Relaxed structures: amorphous Ge10Se50Te40

A learned potential made each cell by melting and quenching, and DFT then relaxed it at 0 K.

A cell of the glass, with its volume free (Ge10Se50Te40), relaxed in r2SCAN+rVV10:
100
Lattice="14.8642 0 0 0 14.8642 0 0 0 14.8642" pbc="T T T"
Se 5.333 7.701 0.085
Se 9.023 8.068 0.168
Se 3.538 3.429 0.624
Se 11.798 1.242 0.672
Se 4.233 10.918 0.651
Te 4.793 14.131 0.676
Te 1.068 14.681 0.669
Te 14.814 8.397 0.898
Te 13.211 11.935 1.138
Se 12.779 4.807 1.245
Se 11.068 10.567 1.388
Te 0.097 3.719 1.675
Te 13.748 0.899 2.153
Te 5.029 4.662 2.35
Se 14.744 10.424 2.498
Se 9.567 13.38 2.506
Te 7.066 2.709 2.942
Se 3.686 7.919 2.91
Se 12.402 7.62 3.247
Te 4.365 10.408 3.161
Te 7.549 11.901 3.181
Te 3.349 1.735 3.257
Te 5.676 13.915 3.35
Te 7.952 5.944 3.552
Se 1.564 14.861 3.56
Se 11.107 3.843 3.767
Te 9.427 0.553 4.036
Se 1.697 7.758 4.129
Ge 12.392 5.67 4.587
Se 7.781 8.183 4.8
Se 14.619 4.903 4.864
Se 2.743 3.317 5.347
Se 10.538 10.405 5.318
Se 6.456 2.802 5.429
Ge 12.054 8.573 5.396
Se 12.919 13.433 5.443
Se 13.791 2.789 5.742
Ge 8.127 4.472 5.746
Te 3.293 13.367 5.842
Se 10.217 3.309 5.915
Se 4.624 5.951 5.961
Ge 2.824 7.473 6.224
Se 13.936 9.685 6.353
Te 9.1 13.933 6.409
Ge 12.3 11.404 6.541
Se 11.42 6.598 6.566
Ge 6.438 7.329 6.561
Se 3.772 9.604 6.645
Te 1.2 1.973 6.726
Se 1.253 12.499 7.135
Se 5.259 12.527 7.323
Te 13.026 0.16 7.425
Se 7.786 5.741 7.738
Te 6.738 14.645 7.687
Se 1.355 6.443 7.799
Se 5.805 9.157 7.915
Te 8.958 8.888 8.528
Se 8.66 2.102 8.562
Te 4.987 3.424 8.649
Se 0.261 13.966 8.663
Te 3.688 1.035 8.9
Te 9.268 11.544 8.932
Se 11.809 11.661 8.892
Se 3.024 6.552 9.529
Se 1.279 9.925 9.497
Se 13.38 1.746 10.106
Te 10.023 0.054 10.153
Te 7.143 2.992 10.365
Te 0.6 3.154 10.43
Se 11.23 4.683 10.468
Se 11.218 8.402 10.836
Se 9.794 6.519 10.883
Ge 1.639 7.965 10.875
Se 14.487 6.644 10.995
Te 1.805 11.88 11.012
Se 2.345 1.377 11.057
Te 5.95 6.672 11.105
Te 7.442 14.317 11.369
Se 7.228 8.867 11.603
Te 4.495 11.644 11.832
Te 10.173 2.932 12.12
Se 4.697 14.121 12.208
Te 11.206 13.557 12.419
Se 9.231 11.153 12.709
Te 12.853 1.059 12.836
Se 2.777 8.519 12.865
Se 12.299 8.724 12.916
Se 3.897 4.546 13.308
Te 13.977 5.843 13.378
Se 14.557 14.054 13.371
Ge 5.854 5.826 13.571
Te 0.505 3.334 13.673
Te 0.888 10.037 13.697
Te 8.426 0.236 13.901
Ge 7.08 8.952 14.013
Ge 10.467 9.723 14.113
Te 10.042 4.569 14.357
Te 6.666 11.445 14.524
Te 6.075 1.566 14.606
Se 7.513 4.38 14.59

A cell of the glass, with its volume free (Ge10Se50Te40), relaxed in r2SCAN+rVV10:
100
Lattice="14.8205 0 0 0 14.8205 0 0 0 14.8205" pbc="T T T"
Te 4.698 5.958 0.017
Se 6.087 8.033 0.188
Se 13.816 8.445 0.172
Se 10.704 14.762 0.167
Se 14.695 0.499 0.607
Te 1.12 11.395 0.633
Te 8.521 5.699 1.23
Ge 9.224 11.602 1.158
Se 11.388 12.79 1.206
Se 3.347 1.07 1.304
Te 10.335 7.9 1.567
Se 7.643 13.349 1.638
Te 12.891 10.006 1.914
Te 10.289 1.7 2.144
Ge 1.339 4.481 2.071
Se 3.197 7.487 2.309
Ge 1.447 14.786 2.334
Se 0.916 6.781 2.494
Se 8.7 9.727 2.523
Te 12.552 5.606 2.604
Se 14.102 3.376 2.829
Se 1.742 12.497 2.846
Te 3.678 3.818 3.051
Se 5.296 10.532 3.293
Te 6.593 1.424 3.424
Ge 6.383 12.641 3.552
Te 7.58 5.277 3.732
Se 4.831 14.43 3.9
Se 14.329 9.536 3.993
Se 10.526 0.106 4.085
Se 4.05 6.205 4.102
Se 1.168 1.173 4.358
Se 9.68 3.987 4.606
Se 10.933 11.261 4.942
Ge 8.333 0.213 5.013
Te 13.985 4.139 5.468
Ge 12.48 9.639 5.51
Se 7.691 12.768 5.513
Te 5.54 9.48 5.6
Se 11.409 7.474 5.806
Te 8.29 8.702 5.796
Se 12.292 2.398 6.099
Te 1.584 14.224 6.149
Te 1.116 6.841 6.18
Se 3.334 3.882 6.335
Se 13.719 13.405 6.418
Se 5.062 2.32 6.716
Ge 8.83 3.548 6.796
Se 6.884 4.963 7.046
Te 2.179 10.707 7.118
Te 11.006 12.936 7.067
Se 8.277 1.224 7.179
Ge 13.361 0.649 7.56
Se 13.539 9.824 7.621
Se 7.83 7.081 7.675
Ge 12.596 7.64 7.864
Te 4.615 11.728 7.864
Se 14.326 5.962 7.986
Te 2.76 8.114 8.076
Te 0.843 1.53 8.34
Te 10.765 4.195 8.435
Se 3.044 4.911 8.517
Se 4.366 1.409 8.781
Se 11.573 0.24 8.996
Se 8.052 12.543 9.176
Te 9.863 10.524 9.419
Se 1.062 12.595 9.638
Se 4.955 9.054 9.839
Se 14.445 3.235 9.988
Te 4.66 3.65 10.052
Te 11.379 7.728 10.112
Te 3.58 12.929 10.285
Te 7.697 2.545 10.41
Te 9.061 4.936 10.52
Te 12.226 12.421 10.694
Se 4.836 7.003 10.811
Se 8.206 9.055 10.895
Se 6.596 12.33 10.953
Te 14.125 8.472 11.166
Te 9.412 0.571 11.493
Te 14.627 13.574 11.66
Te 13.834 1.887 12.036
Se 11.588 3.24 12.046
Te 2.045 9.334 12.041
Se 2.753 6.989 12.135
Se 2.256 1.52 12.279
Te 4.817 0.715 12.574
Te 12.999 10.529 12.63
Te 7.538 14.028 12.855
Se 6.229 4.743 13.032
Te 9.385 8.642 13.095
Se 5.344 9.49 13.232
Se 8.861 11.14 13.653
Se 2.792 12.516 13.877
Te 5.895 2.556 14.318
Se 11.18 3.472 14.301
Te 5.144 11.702 14.449
Ge 1.703 1.785 14.547
Se 1.275 4.135 14.555
Te 12.42 6.003 14.705

A cell of the glass, with its volume free (Ge10Se50Te40), relaxed in r2SCAN+rVV10:
100
Lattice="14.7812 0 0 0 14.7812 0 0 0 14.7812" pbc="T T T"
Te 13.575 0.731 0.261
Se 14.244 3.534 0.477
Te 12.99 6.04 0.621
Te 6.298 1.178 0.715
Te 8.241 6.119 0.661
Se 5.297 8.831 0.673
Te 0.467 9.489 0.756
Se 10.254 2.378 1.128
Te 12.529 8.813 1.681
Te 6.873 12.411 1.735
Te 3.441 7.065 1.955
Se 2.684 1.203 2.204
Se 6.069 3.192 2.21
Te 4.215 11.892 2.316
Te 9.246 0.394 2.417
Te 10.021 4.27 2.81
Se 8.818 8.886 2.771
Se 13.366 0.56 2.861
Se 12.523 4.945 2.908
Se 1.302 10.441 2.908
Te 0.047 12.868 2.955
Se 11.366 11.919 3.111
Te 1.346 4.061 3.301
Se 1.217 6.536 3.287
Ge 3.387 14.091 3.481
Ge 4.359 2.231 3.582
Se 6.68 5.944 3.955
Se 4.032 8.847 3.999
Ge 9.352 10.873 3.969
Se 13.162 8.62 4.176
Se 7.665 12.52 4.181
Ge 8.347 7.51 4.702
Se 5.128 0.292 4.779
Te 10.645 0.607 4.828
Ge 12.241 10.691 4.945
Se 1.64 13.372 4.933
Se 3.282 3.78 5.034
Te 14.666 1.453 5.342
Ge 5.294 7.385 5.288
Se 10.398 6.536 5.494
Te 12.576 3.214 5.857
Se 7.439 3.195 6.045
Se 1.18 8.897 6.134
Se 10.184 10.335 6.115
Se 7.053 8.62 6.347
Te 8.477 0.864 6.509
Se 4.555 11.2 6.492
Se 13.517 12.005 6.46
Te 14.211 5.251 6.795
Se 3.838 6.347 6.925
Ge 2.854 9.869 7.504
Ge 14.569 10.181 7.557
Se 0.989 1.508 7.799
Te 9.971 6.591 7.992
Te 4.4 13.311 7.983
Ge 7.664 3.749 8.371
Se 12.871 8.774 8.427
Te 4.482 1.898 8.517
Se 4.083 8.053 8.533
Ge 0.255 3.618 8.611
Se 10.008 4.141 8.662
Se 9.681 13.421 8.657
Te 11.703 0.242 8.836
Se 8.571 10.127 8.871
Se 1.428 11.08 9.02
Se 6.364 5.634 9.077
Te 10.853 11.302 9.532
Se 6.835 1.837 9.604
Se 2.057 4.658 9.799
Se 13.165 3.223 10.09
Te 14.454 7.424 10.055
Se 13.155 13.394 10.123
Se 4.756 12.267 10.279
Se 3.118 2.665 10.512
Te 7.217 9.008 10.701
Se 7.85 6.494 10.76
Te 9.957 2.05 11.227
Te 7.084 13.441 11.238
Te 12.476 6.311 11.52
Te 14.452 1.683 11.757
Te 3.214 8.97 11.874
Se 13.281 10.341 12.043
Te 8.075 3.671 12.42
Te 11.552 12.604 12.398
Te 4.332 14.7 12.385
Te 1.373 7.185 12.923
Te 1.068 12.485 12.946
Te 9.476 14.684 12.944
Te 11.742 8.645 13.117
Se 0.725 3.491 13.248
Se 8.682 10.465 13.248
Se 6.74 11.797 13.205
Se 1.816 0.06 13.486
Se 4.945 2.115 13.497
Se 9.762 5.253 13.615
Te 6.191 7.295 13.69
Te 3.313 10.623 14.076
Se 2.786 5.724 14.403
Se 10.189 11.653 14.636
Te 13.598 12.655 14.751

A cell of the glass, with its volume free (Ge10Se50Te40), relaxed in r2SCAN+rVV10:
100
Lattice="14.9193 0 0 0 14.9193 0 0 0 14.9193" pbc="T T T"
Se 8.675 14.034 0.061
Se 0.335 10.855 0.482
Ge 8.909 11.696 0.497
Se 3.765 8.71 0.656
Te 5.937 2.239 0.814
Te 1.508 4.62 0.849
Ge 2.718 10.89 0.835
Te 1.523 1.712 0.918
Se 1.043 13.719 0.975
Te 12.62 6.101 1.051
Se 6.752 11.063 1.33
Te 8.535 5.72 1.493
Se 10.493 2.321 1.932
Se 10.634 11.162 2.08
Se 8.371 14.436 2.359
Se 4.37 13.969 2.477
Ge 6.524 12.973 2.743
Te 0.04 7.427 2.769
Te 8.359 3.371 2.938
Se 4.062 5.709 2.985
Ge 3.801 8.106 2.981
Te 12.483 3.359 3.097
Te 10.425 7.051 3.171
Te 3.081 11.83 3.259
Te 9.402 9.605 3.632
Se 13.84 11.162 3.643
Te 13.818 14.69 3.775
Se 5.806 8.985 3.89
Se 1.757 2.459 4.016
Se 1.9 9.005 4.028
Te 13.222 8.535 4.709
Te 1.358 0.151 5.144
Te 6.028 0.492 5.116
Se 12.819 1.802 5.114
Ge 3.546 5.242 5.275
Te 6.813 12.714 5.333
Te 12.541 12.386 5.397
Se 1.383 4.252 5.552
Se 7.816 6.719 5.715
Se 9.868 1.4 5.791
Se 5.347 3.783 5.852
Se 12.819 6.155 6.016
Ge 5.799 7.955 6.046
Te 10.679 3.896 6.067
Se 11.457 10.169 6.561
Se 3.681 7.11 6.724
Se 7.697 1.572 6.754
Te 3.089 11.417 7.221
Se 8.386 10.088 7.271
Te 3.628 0.446 7.41
Te 9.318 6.952 7.783
Se 6.112 9.559 7.777
Ge 4.38 2.944 7.875
Se 13.834 6.645 8.1
Te 0.663 12.449 8.182
Se 9.543 4.419 8.327
Se 14.902 9.958 8.376
Te 8.12 13.993 8.529
Ge 12.617 10.528 8.616
Se 2.693 4.323 8.802
Se 1.477 0.702 8.85
Te 4.537 12.615 9.211
Se 12.546 12.813 9.177
Te 10.046 0.726 9.571
Se 6.041 2.809 9.601
Te 8.893 11.474 9.636
Se 6.338 5.819 9.861
Te 12.071 6.851 9.975
Se 3.079 7.725 10.291
Se 11.444 9.349 10.334
Ge 4.012 5.56 10.402
Te 7.074 8.157 10.715
Te 5.118 0.717 10.828
Te 0.63 7.071 10.85
Se 4.466 10.583 10.852
Se 12.511 3.042 10.954
Te 2.458 1.102 11.291
Se 13.48 0.932 11.353
Se 8.645 1.954 11.36
Se 0.222 9.274 11.964
Te 12.328 12.521 12.031
Se 0.014 13.014 12.005
Se 9.457 12.985 11.967
Te 8.986 6.719 12.219
Se 3.453 4.575 12.482
Se 11.448 3.609 12.968
Te 5.557 11.404 12.985
Te 9.342 10.59 13.083
Se 9.998 1.769 13.251
Se 14.69 1.514 13.534
Te 7.009 4.005 13.886
Te 5.07 5.928 13.887
Se 3.523 12.443 14.121
Ge 14.556 14.097 14.093
Te 3.782 1.181 14.247
Se 14.546 5.25 14.24
Se 9.295 7.973 14.424
Te 12.207 8.353 14.38
Te 0.21 8.425 14.479
Se 12.298 13.499 14.504

A cell of the glass, with its volume free (Ge10Se50Te40), relaxed in r2SCAN+rVV10:
100
Lattice="15.0043 0 0 0 15.0043 0 0 0 15.0043" pbc="T T T"
Se 3.105 13.71 0.044
Te 2.752 2.941 0.124
Ge 0.919 14.638 0.21
Se 6.941 8.056 0.49
Se 8.857 11.438 0.665
Ge 2.341 11.527 0.652
Te 6.921 2.258 1.118
Te 1.694 6.08 1.146
Se 12.736 8.465 1.127
Se 14.392 13.001 1.108
Se 10.584 2.163 1.368
Ge 7.632 5.989 1.47
Se 0.912 1.547 1.568
Se 10.004 5.699 1.71
Se 5.605 11.454 1.876
Se 1.324 8.426 2.078
Te 4.345 3.91 2.391
Te 10.579 8.118 2.415
Ge 6.357 9.251 2.463
Ge 14.189 7.909 2.921
Se 1.93 11.649 3.04
Ge 9.056 11.589 3.039
Se 12.282 14.597 3.249
Te 12.385 2.174 3.392
Se 2.42 5.173 3.493
Se 14.274 5.587 3.538
Se 6.533 5.81 3.53
Se 4.474 8.506 3.682
Ge 4.064 10.858 3.653
Se 4.275 1.916 3.971
Se 8.079 9.593 4.023
Se 11.211 11.46 4.104
Se 8.247 13.553 4.123
Te 8.662 3.999 4.423
Te 1.728 1.814 4.861
Se 13.959 9.227 4.883
Se 10.716 2.49 5.259
Se 12.796 5.493 5.385
Ge 13.139 14.494 5.503
Te 3.508 14.042 5.56
Ge 9.917 12.769 5.662
Se 4.693 11.687 5.753
Se 13.955 1.659 5.903
Se 14.628 12.766 5.935
Ge 12.811 7.698 6.276
Te 10.238 7.828 6.3
Se 1.713 3.893 6.403
Se 1.937 8.242 6.658
Te 7.559 0.519 6.912
Te 7.64 3.289 6.916
Se 11.214 14.226 6.964
Se 8.575 11.437 7.145
Te 4.986 0.017 7.711
Te 0.954 14.029 7.915
Te 10.319 9.886 8.158
Te 7.052 6.586 8.34
Te 3.58 7.216 8.319
Te 0.585 9.618 8.315
Se 11.334 3.212 8.497
Se 13.507 7.998 8.524
Se 5.005 9.382 8.741
Te 2.221 3.568 8.839
Te 3.306 11.275 8.778
Se 13.08 4.593 9.238
Se 12.863 12.237 9.392
Se 13.892 14.341 9.505
Se 9.237 6.162 9.643
Te 14.859 2.927 10.205
Se 2.817 14.533 10.156
Se 5.732 5.619 10.313
Te 10.444 1.808 10.437
Te 9.846 12.315 10.502
Te 6.564 2.679 10.688
Se 7.267 11.696 10.655
Te 6.892 14.926 10.786
Te 8.545 8.206 11.157
Te 14.017 11.026 11.427
Te 2.683 11.852 11.465
Se 8.83 3.173 11.828
Te 11.91 6.875 11.759
Te 2.024 1.145 11.928
Se 2.311 5.189 12.033
Te 5.907 7.754 11.978
Te 12.007 9.64 12.61
Te 2.358 9.256 12.655
Te 10.459 13.862 12.718
Te 12.493 3.35 12.814
Te 7.122 10.498 12.871
Se 0.049 14.921 12.997
Te 0.271 6.335 13.157
Se 9.802 7.033 13.154
Te 6.057 14.475 13.35
Se 4.052 5.044 13.575
Se 14.152 4.478 14.48
Te 12.245 1.306 14.639
Se 8 0.455 14.714
Se 6.982 4.44 14.739
Se 3.779 9.886 14.696
Se 0.183 11.24 14.713
Te 11.158 12.186 14.798

A cell of the glass, with its volume free (Ge10Se50Te40), relaxed in r2SCAN+rVV10:
100
Lattice="14.7817 0 0 0 14.7817 0 0 0 14.7817" pbc="T T T"
Se 0.899 2.946 0.206
Te 6.809 3.018 0.291
Se 3.524 7.948 0.422
Ge 13.306 2.685 0.659
Te 9.761 6.072 0.737
Te 1.937 0.638 0.953
Te 7.575 8.911 1.019
Te 0.64 10.93 1.049
Te 8.172 14.45 1.061
Te 3.761 5.54 1.262
Te 7.17 5.678 1.521
Te 6.845 11.583 1.509
Se 12.976 0.625 1.807
Se 2.353 12.543 2.047
Te 10.998 10.318 2.144
Se 13.171 4.507 2.252
Se 4.054 9.016 2.446
Se 5.034 0.19 2.995
Te 10.747 4.696 2.959
Se 1.879 5.826 2.984
Se 0.127 9.35 2.981
Se 10.28 1.329 3.144
Te 0.17 1.017 3.339
Te 3.622 2.424 3.472
Ge 2.148 8.159 3.582
Te 12.17 12.525 3.602
Se 8.172 2.325 3.826
Te 8.379 10.739 3.866
Te 9.652 13.683 3.987
Se 1.136 13.187 4.315
Te 5.531 3.871 4.705
Te 6.733 0.42 4.838
Se 11.105 7.591 5.06
Se 3.098 11.955 5.057
Se 6.115 11.107 5.344
Te 13.111 0.171 5.502
Se 14.466 6.095 5.497
Se 5.914 7.267 5.544
Te 0.65 3.763 5.929
Se 2.389 8.579 5.922
Se 11.679 3.572 6.067
Se 13.739 10.208 6.183
Ge 12.256 5.884 6.346
Te 11.205 9.633 6.544
Se 0.461 14.169 6.618
Se 8.137 5.041 6.666
Te 3.723 6.542 6.667
Te 6.636 9.232 6.977
Se 8.789 1.281 7.358
Ge 9.692 3.487 7.419
Se 9.795 12.58 7.54
Te 5.843 3.716 7.567
Te 3.176 12.216 7.569
Te 5.852 13.211 7.771
Se 3.436 2.313 8.023
Te 14.584 11.487 8.177
Se 14.735 3.315 8.316
Se 12.731 6.633 8.542
Ge 10.236 14.688 8.631
Se 12.44 0.542 8.837
Se 8.979 7.363 8.874
Te 1.921 4.428 9.553
Se 10.357 3.725 9.694
Ge 10.77 6.046 9.724
Se 0.047 9.33 9.718
Ge 9.36 11.938 9.791
Ge 3.577 0.888 9.911
Se 1.577 14.334 9.917
Te 3.191 8.616 9.965
Se 7.429 10.567 10.088
Se 5.564 14.404 10.072
Se 5.6 7.647 10.272
Ge 9.085 8.935 10.647
Se 3.617 11.022 10.617
Se 0.243 6.153 10.728
Se 10.954 10.448 10.738
Se 9.271 14.104 10.774
Te 6.336 3.618 10.932
Se 14.269 2.534 11.427
Te 12.13 1.177 11.631
Te 13.381 12.889 11.57
Te 4.776 5.686 11.738
Ge 1.103 0.791 11.894
Se 11.091 6.321 12.041
Te 14.767 10.422 12.031
Se 3.262 1.819 12.125
Se 12.766 8.38 12.405
Se 8.705 7.668 12.638
Se 1.359 6.835 12.703
Te 8.354 3.49 12.894
Te 3.577 11.418 13.161
Te 6.303 11.925 13.274
Se 6.628 8.819 13.428
Te 0.129 13.911 13.697
Te 6.287 14.734 13.781
Se 11.522 2.609 13.936
Te 10.532 11.254 14.335
Se 14.767 6.063 14.414
Se 13.182 7.883 14.616
Se 10.441 13.741 14.707
